Relaxed structures from a DFT study of a free-standing (101) film of 3 cation layers cut from monoclinic (P21/c) Hf0.5Zr0.5O2; Hf and Zr in alternate planes, bare

They can include metastable forms, forms that only their symmetry keeps from distorting, and reference structures, such as a clean host or a free molecule. Many lattices were held, and may come from another functional. Learned potentials proposed many of the starting structures, and made any amorphous part.

A film (3 Hf, 12 O and 3 Zr atoms), relaxed in r2SCAN+rVV10:
18
Lattice="5.2088 0 0 0 7.9019 0 0 0 19.1" pbc="T T F"
O 4.636 6.448 6.988
O 1.494 1.361 7.374
O 3.742 3.369 7.609
Zr 5.017 4.842 7.993
Hf 0.399 7.833 8.076
O 1.506 6.211 8.54
Zr 2.634 2.261 8.773
O 3.921 0.524 9.106
O 1.048 3.555 9.321
O 4.178 5.411 9.756
O 1.282 0.488 9.993
Hf 2.598 6.698 10.284
O 3.747 2.763 10.52
Hf 0.204 4.131 11.03
Zr 4.821 1.128 11.084
O 1.476 5.589 11.421
O 3.674 7.604 11.723
O 0.578 2.556 12.112

A film (3 Hf, 12 O and 3 Zr atoms), relaxed in r2SCAN+rVV10:
18
Lattice="5.2088 0 0 0 7.9019 0 0 0 18.8" pbc="T T F"
O 2.877 3.244 7.006
O 1.519 0.522 7.226
O 4.824 5.774 7.183
Zr 3.593 4.629 8.162
Zr 2.652 1.759 8.274
Hf 0.542 7.119 8.275
O 4.143 0.381 8.89
O 2.099 5.86 8.935
O 4.326 3.046 9.235
O 1.73 3.096 9.556
O 1.551 0.412 9.931
O 4.717 5.854 9.917
Zr 0.055 1.79 10.564
Hf 1.016 4.664 10.632
Hf 3.158 7.126 10.561
O 4.123 0.551 11.598
O 2.22 5.791 11.65
O 0.282 3.288 11.794
